Relaxed surfaces of ZnS (P63mc)

Miller indices refer to the conventional cell with roughly a = 3.8 Å, c = 6.2 Å. A slab's termination, or an adsorbate's site, needn't be the most stable one. Unless it was free, the lattice is the bulk crystal's, which may come from another functional.

A (11-20) slab (10 S and 10 Zn atoms), relaxed in r2SCAN:
20
Lattice="6.245 0 0 0 6.593 0 0 0 21.5529" pbc="T T F"
S 5.445 2.117 6.862
S 2.322 4.476 6.862
Zn 3.31 2.537 7.397
Zn 0.188 4.056 7.397
Zn 6.174 1.117 8.809
Zn 3.052 5.476 8.809
S 2.288 1.1 8.865
S 5.411 5.493 8.865
Zn 3.074 2.186 10.776
S 5.423 2.186 10.776
S 2.3 4.407 10.776
Zn 6.196 4.407 10.776
S 2.288 1.1 12.687
Zn 6.174 1.117 12.744
Zn 3.052 5.476 12.744
S 5.411 5.493 12.687
Zn 3.31 2.537 14.156
Zn 0.188 4.056 14.156
S 5.445 2.117 14.691
S 2.322 4.476 14.691

A (11-20) slab with H added as an adsorbate (1 H, 10 S and 10 Zn atoms, net moment 1 μB), relaxed in r2SCAN with the first 12 atoms held:
21
Lattice="6.245 0 0 0 6.593 0 0 0 21.5529" pbc="T T F"
S 5.445 2.117 5.612
S 2.322 4.476 5.612
Zn 3.31 2.537 6.147
Zn 0.188 4.056 6.147
S 2.288 1.1 7.615
Zn 6.174 1.117 7.559
Zn 3.052 5.476 7.559
S 5.411 5.493 7.615
Zn 3.074 2.186 9.526
S 5.423 2.186 9.526
S 2.3 4.407 9.526
Zn 6.196 4.407 9.526
S 2.288 1.082 11.427
S 5.419 5.485 11.442
Zn 6.189 1.11 11.467
Zn 3.064 5.461 11.498
Zn 3.294 2.501 12.913
Zn 0.112 4.152 13.118
S 5.428 2.065 13.443
S 2.328 4.447 13.428
H 5.403 4.484 14.453

A (11-20) slab with H added as an adsorbate (1 H, 10 S and 10 Zn atoms, net moment 1 μB), relaxed in r2SCAN with the first 12 atoms held:
21
Lattice="6.245 0 0 0 6.593 0 0 0 21.5529" pbc="T T F"
S 5.445 2.117 5.612
S 2.322 4.476 5.612
Zn 3.31 2.537 6.147
Zn 0.188 4.056 6.147
S 2.288 1.1 7.615
Zn 6.174 1.117 7.559
Zn 3.052 5.476 7.559
S 5.411 5.493 7.615
Zn 3.074 2.186 9.526
S 5.423 2.186 9.526
S 2.3 4.407 9.526
Zn 6.196 4.407 9.526
S 5.433 5.528 11.442
S 2.339 1.077 11.453
Zn 6.209 1.165 11.538
H 0.837 3.049 11.466
Zn 3.093 5.45 11.501
Zn 0.234 3.996 12.83
Zn 3.341 2.52 12.945
S 5.45 2.097 13.535
S 2.354 4.468 13.459

A (11-20) slab with H added as an adsorbate (1 H, 10 S and 10 Zn atoms, net moment 1 μB), relaxed in r2SCAN with the first 12 atoms held:
21
Lattice="6.245 0 0 0 6.593 0 0 0 21.5529" pbc="T T F"
S 5.445 2.117 5.612
S 2.322 4.476 5.612
Zn 3.31 2.537 6.147
Zn 0.188 4.056 6.147
S 2.288 1.1 7.615
Zn 6.174 1.117 7.559
Zn 3.052 5.476 7.559
S 5.411 5.493 7.615
Zn 3.074 2.186 9.526
S 5.423 2.186 9.526
S 2.3 4.407 9.526
Zn 6.196 4.407 9.526
Zn 0.049 1.047 11.351
S 5.398 5.494 11.43
S 2.341 1.104 11.453
Zn 3.019 5.45 11.525
Zn 0.296 4.186 12.88
S 5.37 2.236 13.233
S 2.374 4.486 13.506
Zn 2.796 2.159 13.62
H 6.105 1.698 14.231

A (11-20) slab with H added as an adsorbate (1 H, 10 S and 10 Zn atoms, net moment 1 μB), relaxed in r2SCAN with the first 12 atoms held:
21
Lattice="6.245 0 0 0 6.593 0 0 0 21.5529" pbc="T T F"
S 5.445 2.117 5.612
S 2.322 4.476 5.612
Zn 3.31 2.537 6.147
Zn 0.188 4.056 6.147
S 2.288 1.1 7.615
Zn 6.174 1.117 7.559
Zn 3.052 5.476 7.559
S 5.411 5.493 7.615
Zn 3.074 2.186 9.526
S 5.423 2.186 9.526
S 2.3 4.407 9.526
Zn 6.196 4.407 9.526
S 2.776 1.086 11.54
Zn 3.062 5.327 11.531
S 5.403 5.309 11.517
Zn 5.667 1.068 11.647
H 1.129 1.151 11.589
Zn 0.182 3.923 13.027
Zn 3.382 2.592 13.197
S 2.286 4.492 13.53
S 5.459 2.053 13.783
